Relaxed surfaces of AlFe8 (R-3)

Miller indices refer to the conventional cell with roughly a = 7.0 Å, c = 7.5 Å. A slab's termination, or an adsorbate's site, needn't be the most stable one. Unless it was free, the lattice is the bulk crystal's, which may come from another functional.

A (10-11) slab (3 Al and 24 Fe atoms, net moment 63.1 μB), relaxed in r2SCAN with the first 11 atoms held:
27
Lattice="4.7656 0 0 -0.4118 4.7478 0 0 0 27.7956" pbc="T T F"
Fe 4.382 1.364 11.273
Fe 1.726 0.212 11.796
Al 3.53 3.85 12.328
Fe 0.981 2.739 12.859
Fe 3.09 1.587 13.383
Fe 0.496 0.541 13.91
Fe 2.232 4.179 14.48
Fe 4.416 3.071 14.902
Fe 1.798 1.961 15.472
Fe 3.97 0.915 15.999
Fe 0.902 4.511 16.523
Fe 2.024 0.738 7.199
Al 3.949 4.35 7.599
Fe 1.449 3.193 8.126
Fe 3.58 2.021 8.595
Fe 0.944 1 9.216
Fe 2.668 4.639 9.755
Fe 0.07 3.506 10.178
Fe 2.218 2.412 10.74
Al 3.108 3.397 17.059
Fe 0.564 2.293 17.598
Fe 2.68 1.12 18.124
Fe 0.096 0.081 18.621
Fe 1.766 3.704 19.274
Fe 3.996 2.567 19.678
Fe 1.448 1.394 20.159
Fe 3.769 0.302 20.639

A (10-11) slab (6 Al and 48 Fe atoms, net moment 125.8 μB), relaxed in r2SCAN:
54
Lattice="4.7656 0 0 0.8236 9.4955 0 0 0 28.3194" pbc="T T F"
Al 0.117 0.191 7.171
Fe 4.417 7.504 7.631
Fe 4.012 2.684 7.731
Fe 2.562 0.654 8.133
Fe 3.139 5.356 8.161
Fe 1.743 3.34 8.608
Fe 2.165 7.993 8.584
Fe 0.875 5.939 9.156
Fe 0.481 1.296 9.288
Fe 4.777 8.678 9.634
Fe 4.331 3.917 9.7
Fe 3.033 1.891 10.228
Fe 3.452 6.643 10.173
Fe 2.21 4.564 10.743
Fe 2.648 9.299 10.736
Fe 1.307 7.299 11.235
Fe 0.895 2.567 11.303
Al 4.366 0.44 11.789
Al 4.76 5.212 11.814
Fe 3.466 3.093 12.34
Fe 3.887 7.826 12.318
Fe 2.149 1.071 12.847
Fe 2.543 5.838 12.849
Fe 1.317 3.769 13.399
Fe 1.737 8.498 13.37
Fe 4.802 1.704 13.945
Fe 5.201 6.469 13.96
Fe 3.905 4.391 14.374
Fe 4.33 9.121 14.36
Fe 2.625 2.326 14.92
Fe 3.028 7.093 14.95
Fe 1.399 0.257 15.47
Fe 1.793 5.024 15.472
Fe 0.476 3.002 15.98
Fe 0.879 7.765 16.001
Al 3.947 0.882 16.505
Al 4.341 5.655 16.531
Fe 3.047 3.528 17.016
Fe 3.458 8.291 17.084
Fe 1.732 1.531 17.577
Fe 2.118 6.291 17.584
Fe 0.909 4.204 18.091
Fe 1.313 8.947 18.147
Fe 4.376 2.178 18.62
Fe 4.754 6.912 18.685
Fe 3.461 4.799 19.031
Fe 3.067 0.156 19.163
Fe 2.199 2.755 19.711
Fe 2.601 7.597 19.735
Fe 0.803 0.739 20.158
Fe 1.38 5.441 20.187
Fe 4.695 3.411 20.589
Fe 5.114 8.087 20.689
Al 3.825 5.904 21.149

A (2-1-13) slab (6 Al and 48 Fe atoms, net moment 125.3 μB), relaxed in r2SCAN:
54
Lattice="4.7656 0 0 -0.4118 11.0106 0 0 0 24.4251" pbc="T T F"
Al 3.951 1.87 7.059
Fe 2.17 5.513 7.103
Fe 0.081 6.795 7.107
Fe 1.434 0.613 7.178
Fe 1.71 3.106 7.18
Fe 4.373 4.393 7.201
Fe 2.665 7.944 7.22
Fe 0.534 9.211 7.164
Fe 3.126 10.357 7.161
Fe 0.08 0.058 9.105
Fe 3.086 3.653 9.128
Fe 1.803 9.799 9.147
Fe 2.659 1.224 9.202
Fe 0.494 2.481 9.171
Fe 0.974 4.925 9.159
Al 3.516 6.141 9.178
Fe 1.312 7.371 9.158
Fe 3.976 8.634 9.175
Fe 1.319 0.648 11.191
Fe 3.971 1.915 11.214
Fe 1.797 3.083 11.185
Fe 4.41 4.332 11.153
Fe 0.085 6.76 11.212
Fe 2.679 7.935 11.181
Fe 0.57 9.199 11.202
Al 3.126 10.434 11.186
Fe 2.227 5.513 11.252
Fe 0.086 0.043 13.24
Fe 2.678 1.211 13.211
Fe 0.564 2.478 13.234
Al 3.11 3.703 13.239
Fe 0.901 4.938 13.223
Fe 3.558 6.202 13.244
Fe 1.386 7.377 13.213
Fe 4.009 8.624 13.173
Fe 1.827 9.804 13.272
Fe 3.99 1.903 15.223
Al 2.721 7.996 15.248
Fe 1.389 0.646 15.254
Fe 1.803 3.068 15.32
Fe 4.434 4.338 15.278
Fe 2.261 5.503 15.25
Fe 0.16 6.766 15.268
Fe 0.498 9.211 15.266
Fe 3.151 10.484 15.297
Fe 0.173 0.021 17.245
Fe 0.449 2.513 17.247
Fe 3.572 6.193 17.205
Fe 1.864 9.744 17.224
Fe 3.11 3.779 17.264
Fe 0.938 4.926 17.261
Fe 1.39 7.342 17.318
Fe 4.066 8.624 17.322
Al 2.698 1.256 17.366

A (10-10) slab (6 Al and 48 Fe atoms, net moment 125.5 μB), relaxed in r2SCAN:
54
Lattice="7.0247 0 0 0 7.5072 0 0 0 24.3672" pbc="T T F"
Fe 2.309 0.889 7.091
Al 0.008 5.009 7.061
Fe 4.741 6.608 7.07
Fe 0.02 0.042 7.158
Fe 4.686 1.591 7.197
Fe 6.985 2.464 7.163
Fe 2.29 3.393 7.153
Fe 4.625 4.082 7.173
Fe 2.403 5.924 7.198
Fe 1.21 1.64 9.118
Fe 3.505 2.506 9.131
Fe 5.847 3.357 9.106
Fe 3.508 5 9.139
Fe 1.132 6.651 9.13
Fe 5.895 0.858 9.161
Fe 1.175 4.143 9.182
Fe 5.816 5.868 9.158
Al 3.518 7.505 9.159
Fe 4.715 4.141 11.145
Fe 2.331 5.869 11.127
Fe 2.309 0.865 11.202
Fe 4.639 1.639 11.157
Al 0.003 2.499 11.169
Fe 2.384 3.365 11.184
Fe 7.022 5.013 11.168
Fe 4.694 6.639 11.215
Fe 0.001 7.493 11.182
Fe 3.511 0.014 13.185
Fe 5.843 0.868 13.152
Fe 1.182 1.638 13.24
Fe 3.515 2.494 13.199
Fe 5.822 3.366 13.222
Fe 1.129 4.143 13.183
Al 3.509 5.009 13.198
Fe 5.899 5.868 13.211
Fe 1.204 6.642 13.165
Al 7.019 0.002 15.208
Fe 2.381 0.856 15.237
Fe 4.721 1.639 15.209
Fe 0.004 2.507 15.229
Fe 2.337 3.364 15.186
Fe 0.007 5.002 15.236
Fe 2.302 5.867 15.249
Fe 4.642 6.649 15.206
Fe 4.69 4.15 15.261
Fe 1.109 1.583 17.169
Fe 5.912 3.425 17.194
Fe 1.222 4.114 17.214
Fe 3.552 5.043 17.204
Fe 5.851 5.916 17.17
Fe 3.493 7.465 17.209
Fe 5.796 0.899 17.297
Al 3.504 2.499 17.306
Fe 1.204 6.618 17.276

A (01-12) slab (4 Al and 32 Fe atoms, net moment 84.3 μB), relaxed in r2SCAN:
36
Lattice="4.7656 0 0 0 7.0247 0 0 0 26.4844" pbc="T T F"
Fe 3.711 5.802 7.179
Fe 1.414 6.899 7.481
Fe 3.993 1.055 7.778
Fe 1.855 2.248 8.114
Al 4.374 3.501 8.376
Fe 2.145 4.678 8.758
Fe 0.052 5.863 9.24
Fe 2.629 6.994 9.511
Fe 0.502 1.205 9.848
Fe 3.074 2.3 10.25
Fe 0.916 3.518 10.576
Fe 3.502 4.63 10.911
Fe 1.403 5.835 11.314
Al 3.952 7.022 11.643
Fe 1.738 1.177 12.002
Fe 4.384 2.382 12.383
Fe 2.206 3.508 12.696
Fe 0.055 4.713 13.022
Fe 2.651 5.824 13.462
Fe 0.501 0.005 13.788
Fe 3.088 1.13 14.102
Fe 0.969 2.335 14.482
Al 3.52 3.515 14.842
Fe 1.304 4.702 15.171
Fe 3.97 5.907 15.574
Fe 1.79 7.019 15.909
Fe 4.399 1.213 16.234
Fe 2.205 2.308 16.637
Fe 0.078 3.543 16.974
Fe 2.654 4.675 17.244
Fe 0.561 5.86 17.726
Al 3.098 0.011 18.109
Fe 0.852 1.264 18.37
Fe 3.479 2.457 18.706
Fe 1.293 3.638 19.003
Fe 3.761 4.735 19.305

A (11-20) slab (3 Al and 24 Fe atoms, net moment 64.2 μB), relaxed in r2SCAN with the first 9 atoms held:
27
Lattice="4.7656 0 0 -0.8236 6.3889 0 0 0 23.5484" pbc="T T F"
Fe 0.028 3.936 10.582
Fe 1.392 6.035 10.633
Fe 3.468 1.814 10.658
Fe 0.886 1.381 11.761
Fe 2.138 3.548 11.787
Fe 3.502 5.647 11.837
Fe 3.034 1.055 12.966
Al -0.412 3.194 12.966
Fe 0.908 5.334 12.966
Fe 0.345 0.593 7.055
Fe 1.715 2.673 7.185
Fe 2.977 4.888 7.218
Fe 2.54 0.386 8.228
Fe 0.508 4.61 8.189
Fe 3.955 2.457 8.261
Fe 2.619 4.225 9.441
Fe 1.323 2.136 9.459
Al 3.925 6.373 9.477
Fe 0.449 0.76 14.064
Fe 1.814 2.851 14.146
Fe 3.049 5.014 14.174
Fe 0.425 4.514 15.333
Fe 2.514 0.299 15.352
Fe 3.895 2.401 15.404
Al 0.053 0.09 16.399
Fe 1.414 2.249 16.402
Fe 2.603 4.357 16.425

A (02-21) slab (4 Al and 32 Fe atoms, net moment 85 μB), relaxed in r2SCAN:
36
Lattice="6.4418 0 0 -2.6116 5.8887 0 0 0 25.0431" pbc="T T F"
Fe 2.469 3.813 7.196
Fe -2.101 5.385 7.409
Fe 2.569 1.049 7.758
Fe 4.418 2.635 7.981
Al 0.022 4.188 8.243
Fe 1.991 5.769 8.628
Fe 0.05 1.462 8.838
Fe 1.953 2.91 9.261
Fe 3.902 4.44 9.523
Fe 1.932 0.157 9.879
Fe 3.881 1.666 10.173
Fe -0.625 3.155 10.512
Fe 1.258 4.727 10.784
Al 5.842 0.4 11.101
Fe 1.353 1.959 11.462
Fe 3.245 3.51 11.712
Fe -1.267 5.008 12.061
Fe 3.287 0.645 12.335
Fe 5.157 2.242 12.708
Fe 0.658 3.768 12.982
Fe 2.587 5.266 13.331
Fe 0.649 0.929 13.581
Al 2.602 2.487 13.942
Fe 4.574 4.05 14.259
Fe 0.015 5.622 14.531
Fe 4.563 1.221 14.87
Fe 0.07 2.731 15.164
Fe 1.931 4.336 15.52
Fe -2.562 5.866 15.782
Fe 1.953 1.426 16.205
Fe 3.841 3.007 16.415
Al -0.631 4.589 16.8
Fe 4.026 0.253 17.063
Fe -0.567 1.839 17.285
Fe 1.492 3.391 17.634
Fe 3.364 4.964 17.847

A (22-43) slab (8 Al and 64 Fe atoms, net moment 171.2 μB), relaxed in r2SCAN:
72
Lattice="6.4418 0 0 2.6116 11.5486 0 0 0 24.2904" pbc="T T F"
Fe 4.111 1.367 7.113
Fe 1.308 2.728 7.135
Al 5.238 3.853 7.14
Fe 5.316 10.137 7.112
Fe 8.982 11.532 7.138
Fe 2.722 5.096 7.225
Fe 6.518 6.383 7.195
Fe 3.972 7.695 7.204
Fe 7.872 9.039 7.201
Al 2.022 0.664 8.527
Fe 2.043 7.071 8.514
Fe 5.902 8.335 8.513
Fe 3.38 9.712 8.502
Fe 7.122 10.979 8.507
Fe 5.961 1.893 8.552
Fe 3.269 3.16 8.55
Fe 7.195 4.525 8.554
Fe 4.612 5.805 8.589
Fe 3.965 1.312 10.016
Fe 1.385 2.618 10.04
Fe 5.261 3.843 9.975
Fe 2.666 5.151 9.988
Fe 6.586 6.472 9.987
Fe 3.947 7.765 9.976
Al 7.843 9.025 9.997
Fe 5.29 10.252 10.021
Fe 2.661 11.542 10.01
Fe 2.03 0.644 11.375
Fe 5.877 1.942 11.414
Fe 3.36 3.271 11.406
Fe 7.156 4.557 11.403
Al 4.615 5.809 11.438
Fe 2.081 7.049 11.443
Fe 5.872 8.339 11.444
Fe 3.355 9.658 11.437
Fe 7.2 10.964 11.47
Fe 0.135 0.063 12.847
Fe 3.926 1.353 12.848
Fe 7.861 8.987 12.82
Al 1.392 2.593 12.852
Fe 5.292 3.844 12.888
Fe 2.647 5.131 12.884
Fe 6.572 6.459 12.876
Fe 3.977 7.758 12.915
Fe 5.264 10.292 12.853
Fe 2.06 0.637 14.315
Fe 5.863 1.93 14.303
Fe 3.341 3.25 14.302
Fe 7.188 4.559 14.316
Fe 4.622 5.784 14.25
Fe 2.042 7.09 14.274
Fe 5.957 8.409 14.28
Fe 3.328 9.698 14.27
Al 7.218 10.925 14.293
Fe 1.395 2.597 15.701
Fe 5.253 3.876 15.737
Fe 2.738 5.241 15.74
Fe 6.488 6.508 15.738
Fe 0.105 0.066 15.777
Fe 3.964 1.331 15.776
Al 3.985 7.737 15.763
Fe 7.938 8.971 15.784
Fe 5.238 10.238 15.788
Fe 2.035 0.707 17.087
Fe 5.931 2.019 17.095
Fe 3.285 3.305 17.066
Al 7.21 4.549 17.15
Fe 7.188 10.911 17.09
Fe 4.699 5.673 17.156
Fe 1.896 7.034 17.178
Fe 6.078 8.418 17.153
Fe 3.303 9.813 17.178

A (12-32) slab (6 Al and 48 Fe atoms, net moment 128 μB), relaxed in r2SCAN:
54
Lattice="6.4418 0 0 -0.6093 8.4668 0 0 0 25.6096" pbc="T T F"
Fe 5.879 2.071 7.176
Fe 1.934 0.798 7.332
Fe 3.903 8.065 7.578
Fe 0.092 6.765 7.791
Al 2.613 5.555 7.941
Fe 5.116 4.352 8.084
Fe 1.418 3.072 8.258
Fe 3.869 1.758 8.525
Fe 0.044 0.463 8.758
Fe 1.989 7.721 9.036
Fe 4.578 6.434 9.21
Fe 0.637 5.112 9.429
Fe 3.321 3.878 9.664
Al 5.84 2.647 9.859
Fe 1.938 1.428 10.055
Fe 4.573 0.142 10.292
Fe 0.054 7.287 10.528
Fe 2.64 6.011 10.724
Fe 5.203 4.818 10.996
Fe 1.353 3.529 11.176
Fe 3.866 2.229 11.411
Fe 0.077 0.955 11.629
Al 1.998 8.198 11.83
Fe 4.542 6.96 12.013
Fe 0.747 5.683 12.239
Fe 3.266 4.39 12.473
Fe 5.861 3.093 12.654
Fe 1.973 1.908 12.956
Fe 4.568 0.612 13.137
Fe 0.037 7.785 13.371
Fe 2.683 6.509 13.597
Al 5.228 5.27 13.779
Fe 1.316 4.046 13.981
Fe 3.969 2.772 14.198
Fe 0.04 1.472 14.434
Fe 2.632 0.183 14.614
Fe 4.585 7.457 14.885
Fe 0.73 6.181 15.082
Fe 3.261 4.86 15.318
Fe 5.896 3.574 15.555
Al 1.995 2.354 15.75
Fe 4.514 1.123 15.945
Fe 0.147 8.356 16.181
Fe 2.647 7.035 16.4
Fe 5.236 5.748 16.574
Fe 1.349 4.539 16.852
Fe 3.966 3.243 17.085
Fe -0.025 1.929 17.352
Fe 2.719 0.65 17.525
Al 4.613 7.914 17.668
Fe 0.691 6.703 17.819
Fe 3.323 5.403 18.031
Fe 5.901 4.204 18.277
Fe 1.956 2.93 18.434

A (21-31) slab (5 Al and 40 Fe atoms, net moment 106.5 μB), relaxed in r2SCAN with the first 17 atoms held:
45
Lattice="4.7656 0 0 -1.2354 10.2068 0 0 0 24.8838" pbc="T T F"
Al 3.942 3.581 10.482
Fe 0.028 0.89 10.698
Fe -0.349 8.292 10.925
Fe 0.496 5.59 11.218
Fe 1.392 2.843 11.467
Fe 2.138 0.111 11.695
Fe 1.798 7.572 11.944
Fe 2.644 4.87 12.237
Fe 3.502 2.065 12.465
Al 3.118 9.58 12.681
Fe -0.795 6.889 12.896
Fe 0.062 4.083 13.124
Fe 0.908 1.382 13.417
Fe 0.569 8.842 13.666
Fe 1.314 6.11 13.894
Fe 2.21 3.364 14.143
Fe 3.056 0.662 14.436
Fe 1.7 0.914 7.162
Fe 1.239 8.555 7.398
Fe 2.115 5.696 7.647
Fe 2.993 3.073 7.866
Fe 3.926 0.276 8.03
Al 3.548 7.783 8.191
Fe -0.384 5.111 8.454
Fe 0.491 2.341 8.69
Fe 0.08 9.791 9.039
Fe 0.991 7.062 9.252
Fe 1.722 4.317 9.511
Fe 2.627 1.571 9.714
Fe 2.252 9.074 10.031
Fe 3.106 6.272 10.246
Fe 2.672 8.046 14.664
Al 3.533 5.376 14.866
Fe 4.386 2.69 15.107
Fe -0.778 10.063 15.316
Fe 0.084 7.389 15.627
Fe 0.999 4.662 15.845
Fe 1.692 1.856 16.149
Fe 1.354 9.366 16.378
Fe 2.228 6.673 16.668
Fe 3.07 3.846 16.883
Al 3.99 1.164 17.08
Fe 3.608 8.68 17.223
Fe -0.303 5.896 17.45
Fe 0.555 3.345 17.699

A (11-23) slab (6 Al and 48 Fe atoms, net moment 127.3 μB), relaxed in r2SCAN:
54
Lattice="4.7656 0 0 0.4118 11.0106 0 0 0 25.6919" pbc="T T F"
Fe 1.988 1.28 7.166
Fe 3.725 5.001 7.17
Fe 0.567 8.691 7.193
Al 4.394 2.397 7.699
Fe 3.042 9.763 7.734
Fe 1.412 6.078 7.775
Fe 0.887 10.832 8.346
Fe 2.151 3.458 8.356
Fe 3.933 7.085 8.37
Fe 1.825 8.133 9.113
Fe 3.082 0.725 9.151
Fe 4.813 4.481 9.168
Fe 0.922 1.805 9.775
Fe 2.623 5.48 9.758
Al 4.378 9.16 9.805
Fe 3.514 2.798 10.42
Fe 0.489 6.542 10.456
Fe 2.142 10.177 10.474
Fe 1.404 3.83 11.142
Fe 4.403 0.219 11.201
Fe 3.069 7.466 11.183
Fe 2.215 1.201 11.811
Al 3.943 4.864 11.822
Fe 0.924 8.528 11.85
Fe 4.826 2.262 12.476
Fe 1.725 5.884 12.505
Fe 3.509 9.532 12.458
Fe 2.646 3.188 13.215
Fe 4.375 6.928 13.234
Fe 1.394 10.576 13.187
Fe 2.194 7.932 13.842
Al 3.53 0.586 13.87
Fe 0.492 4.248 13.881
Fe 1.303 1.62 14.549
Fe 3.07 5.231 14.49
Fe 4.815 8.995 14.509
Fe 0.976 6.283 15.218
Fe 2.63 9.918 15.236
Fe 3.958 2.652 15.272
Fe 1.785 3.645 15.917
Al 3.506 7.301 15.887
Fe 0.495 10.981 15.934
Fe 2.659 0.969 16.524
Fe 4.391 4.725 16.541
Fe 1.293 8.327 16.579
Fe 0.555 1.992 17.336
Fe 2.231 5.629 17.346
Fe 3.951 9.376 17.322
Fe 1.707 10.383 17.916
Al 3.078 3.053 17.993
Fe 4.842 6.697 17.958
Fe 3.747 0.449 18.522
Fe 0.718 4.17 18.526
Fe 2.551 7.769 18.499

A (0001) slab (10 Al and 80 Fe atoms, net moment 211.7 μB), relaxed in r2SCAN:
90
Lattice="7.0247 0 0 0 12.1672 0 0 0 26.652" pbc="T T F"
Al 0.027 0.013 7.182
Fe 0.022 4.068 7.306
Fe 3.488 10.135 7.303
Fe 5.751 2.045 7.949
Fe 5.896 10.061 7.942
Fe 2.437 0.085 7.967
Fe 2.43 4.028 8.005
Fe 5.698 6.12 8.002
Fe 2.361 8.017 8.012
Fe 1.066 2.019 8.687
Fe 1.236 10.23 8.679
Fe 4.783 12.072 8.722
Fe 4.775 4.07 8.841
Fe 1.094 5.976 8.75
Fe 4.61 8.203 8.83
Al 3.504 1.997 9.448
Fe 3.479 6.085 9.439
Al 0.012 8.134 9.466
Fe 0.013 4.038 9.613
Fe 3.51 10.165 9.61
Fe 0.025 12.162 9.623
Fe 5.869 2.024 10.437
Fe 2.339 4.064 10.419
Fe 5.822 6.074 10.428
Fe 2.36 8.116 10.422
Fe 5.847 10.154 10.438
Fe 2.348 12.151 10.431
Fe 4.696 0.032 11.227
Fe 1.2 2.008 11.213
Fe 4.645 4.044 11.246
Fe 1.169 6.124 11.211
Fe 4.707 8.09 11.248
Fe 1.146 10.124 11.213
Fe 3.504 6.083 12.032
Fe 0.004 -0.001 12.065
Fe 3.511 2.021 12.068
Al 7.024 4.057 12.093
Fe 0.001 8.117 12.075
Al 3.516 10.143 12.102
Fe 2.313 0.033 12.936
Fe 5.841 1.982 12.947
Fe 2.386 4.07 12.935
Fe 5.813 6.117 12.943
Fe 2.332 8.066 12.93
Fe 5.901 10.15 12.949
Fe 1.183 2.073 13.705
Fe 4.711 4.023 13.716
Fe 1.124 6.073 13.703
Fe 4.693 8.157 13.722
Fe 1.212 10.106 13.709
Fe 4.639 12.153 13.717
Al 0.001 -0.001 14.559
Fe 3.514 2.035 14.584
Fe 7.021 4.057 14.587
Al 3.509 6.08 14.55
Fe 7.023 8.106 14.577
Fe 3.521 10.14 14.62
Fe 2.38 0.012 15.406
Fe 5.824 2.048 15.439
Fe 2.329 4.024 15.425
Fe 5.879 6.099 15.439
Fe 2.317 8.133 15.404
Fe 5.855 10.099 15.441
Fe 1.155 2.031 16.215
Fe 4.677 4.072 16.221
Fe 1.177 6.069 16.214
Fe 4.664 8.107 16.23
Fe 1.202 10.148 16.224
Fe 4.686 12.159 16.232
Fe 7.012 0.018 17.039
Fe 7 4.061 17.029
Fe 3.515 6.058 17.042
Al 3.521 2.059 17.204
Al 7.012 8.089 17.186
Fe 3.546 10.137 17.213
Fe 2.415 8.02 17.822
Fe 2.25 12.153 17.811
Fe 2.242 4.151 17.93
Fe 5.931 10.246 17.902
Fe 5.959 2.037 17.965
Fe 5.789 5.993 17.973
Fe 4.595 0.027 18.647
Fe 4.664 8.206 18.64
Fe 1.274 2.01 18.703
Fe 4.588 3.971 18.685
Fe 1.129 6.162 18.71
Fe 1.327 10.103 18.65
Fe 3.537 6.088 19.349
Fe 7.003 12.155 19.346
Al 6.997 4.043 19.47

A (11-26) slab (9 Al and 72 Fe atoms, net moment 192.1 μB), relaxed in r2SCAN:
81
Lattice="8.4887 0 0 2.6754 10.6886 0 0 0 23.645" pbc="T T F"
Fe 4.181 9.216 7.085
Fe 5.89 0.899 7.215
Fe 8.079 2.034 7.215
Fe 1.701 3.313 7.173
Fe 3.895 4.45 7.216
Al 6.116 5.655 7.185
Fe 8.308 6.882 7.177
Fe 2.029 8.026 7.247
Fe 6.385 10.321 7.206
Al 3.633 1.983 8.231
Fe 1.685 5.555 8.206
Fe 3.88 6.664 8.231
Fe 10.395 10.293 8.24
Fe 1.415 0.7 8.271
Fe 5.844 3.196 8.259
Fe 8.016 4.348 8.26
Fe 6.006 7.96 8.268
Fe 8.235 9.101 8.251
Fe 1.165 2.896 9.441
Fe 7.663 6.513 9.431
Fe 5.316 0.549 9.499
Fe 7.473 1.755 9.459
Fe 3.299 4.166 9.486
Fe 5.503 5.301 9.529
Fe 9.844 7.647 9.485
Al 3.582 8.854 9.502
Fe 5.803 10.087 9.486
Fe 5.001 2.749 10.611
Fe 7.192 3.896 10.647
Al 9.412 5.126 10.628
Fe 3.131 6.347 10.635
Fe 7.483 8.679 10.634
Fe 9.679 9.828 10.635
Fe 0.654 0.402 10.671
Fe 2.858 1.558 10.66
Fe 5.329 7.479 10.689
Fe 4.519 0.133 11.835
Al 6.738 1.356 11.823
Fe 8.957 2.579 11.81
Fe 4.802 4.926 11.794
Fe 7.012 6.07 11.79
Fe 5.017 9.68 11.792
Fe 2.646 3.721 11.853
Fe 9.139 7.331 11.855
Fe 2.86 8.475 11.851
Fe 2.129 1.155 12.985
Fe 4.333 2.31 12.974
Fe 6.472 3.573 13.01
Fe 8.669 4.722 13.011
Fe 2.334 5.923 12.957
Fe 4.532 7.054 13.01
Al 6.739 8.275 13.017
Fe 8.959 9.505 12.998
Fe 11.151 10.652 13.034
Fe 8.16 2.164 14.146
Al 4.081 4.548 14.143
Fe 2.16 8.1 14.116
Fe 6.003 0.957 14.186
Fe 1.859 3.314 14.159
Fe 6.307 5.754 14.16
Fe 8.489 6.888 14.215
Fe 4.364 9.235 14.159
Fe 6.498 10.505 14.204
Al 1.354 0.729 15.414
Fe 3.572 2.013 15.374
Fe 5.757 3.108 15.406
Fe 7.917 4.3 15.394
Fe 1.657 5.441 15.377
Fe 3.782 6.737 15.414
Fe 5.978 7.846 15.439
Fe 8.135 9.053 15.385
Fe 10.307 10.205 15.386
Fe 5.397 0.679 16.43
Fe 7.586 1.813 16.43
Fe 1.278 3.08 16.439
Fe 5.634 5.375 16.398
Fe 3.768 8.951 16.429
Fe 7.844 6.519 16.468
Al 10.035 7.746 16.46
Fe 5.961 10.088 16.472
Fe 3.482 4.186 16.56

A (3-1-21) slab (5 Al and 40 Fe atoms, net moment 106.3 μB), relaxed in r2SCAN:
45
Lattice="4.7656 0 0 1.2354 10.2068 0 0 0 24.8737" pbc="T T F"
Fe 2.899 4.317 7.284
Fe 2.942 0.213 7.482
Fe 4.406 6.287 7.636
Fe 4.378 2.265 7.693
Al 5.748 8.434 7.985
Fe 0.753 4.277 8.419
Fe 0.802 0.356 8.604
Fe 2.108 6.323 8.7
Fe 2.212 2.323 8.914
Fe 3.385 8.465 9.08
Fe 3.396 4.421 9.564
Fe 3.443 0.295 9.75
Fe 4.739 6.5 9.953
Al 4.775 2.411 10.245
Fe 1.298 8.523 10.494
Fe 1.27 4.535 10.797
Fe 1.316 0.402 10.983
Fe 2.626 6.558 11.205
Fe 2.544 2.488 11.466
Fe 3.883 8.628 11.645
Fe 3.857 4.517 11.974
Fe 3.917 0.5 12.144
Al 5.177 6.625 12.437
Fe 0.437 2.544 12.729
Fe 1.732 8.734 12.9
Fe 1.706 4.623 13.229
Fe 1.81 0.556 13.408
Fe 2.963 6.693 13.668
Fe 3.038 2.642 13.89
Fe 4.319 8.716 14.077
Fe 4.291 4.728 14.38
Al 4.344 0.633 14.628
Fe 0.85 6.751 14.921
Fe 0.91 2.749 15.123
Fe 2.193 8.83 15.31
Fe 2.204 4.786 15.793
Fe 2.142 0.721 15.96
Fe 3.481 6.927 16.174
Fe 3.552 2.688 16.269
Fe 4.836 8.974 16.454
Al 4.607 4.817 16.889
Fe 4.741 0.779 17.181
Fe 1.183 6.964 17.237
Fe 1.412 2.831 17.392
Fe 2.69 8.934 17.59

A (3-2-12) slab (6 Al and 48 Fe atoms, net moment 126.9 μB), relaxed in r2SCAN with the first 20 atoms held:
54
Lattice="6.4418 0 0 0.6093 8.4668 0 0 0 25.7015" pbc="T T F"
Fe 1.965 7.417 10.789
Al 6.442 5.828 10.991
Fe 4.477 4.24 11.194
Fe 2.586 2.691 11.475
Fe 0.659 1.159 11.639
Fe 5.762 8.103 11.881
Fe 3.9 6.468 12.062
Fe 1.953 4.945 12.304
Fe 6.467 3.413 12.469
Fe 4.577 1.864 12.749
Al 2.612 0.276 12.952
Fe 1.256 7.154 13.155
Fe 5.807 5.605 13.436
Fe 3.88 4.073 13.6
Fe 1.932 2.55 13.842
Fe 0.07 0.915 14.023
Fe 5.174 7.859 14.265
Fe 3.246 6.327 14.43
Fe 1.356 4.778 14.71
Al 5.833 3.19 14.913
Al 0.615 8.456 7.183
Fe 5.058 6.817 7.403
Fe 3.216 5.23 7.615
Fe 1.16 3.755 7.82
Fe 5.693 2.276 7.991
Fe 3.927 0.56 8.16
Fe 2.635 7.519 8.351
Fe 0.688 6.072 8.522
Fe 5.231 4.526 8.845
Al 3.265 2.912 9.002
Fe 1.284 1.324 9.083
Fe 6.427 8.229 9.546
Fe 4.474 6.711 9.709
Fe 2.543 5.175 9.903
Fe 0.683 3.54 10.106
Fe 5.182 2.025 10.337
Fe 3.228 0.518 10.493
Fe 3.874 1.594 15.134
Fe 1.975 0.051 15.387
Fe 0.648 7.005 15.567
Fe 5.149 5.469 15.792
Fe 3.282 3.831 15.984
Fe 1.349 2.304 16.209
Fe 5.827 0.776 16.514
Fe 4.532 7.65 16.697
Al 2.555 6.053 16.9
Fe 0.587 4.515 17.085
Fe 5.145 3.028 17.327
Fe 3.322 1.455 17.542
Fe 2.099 8.399 17.694
Fe 6.54 6.878 17.865
Fe 4.673 5.282 18.101
Fe 2.629 3.725 18.276
Fe 0.743 2.122 18.428
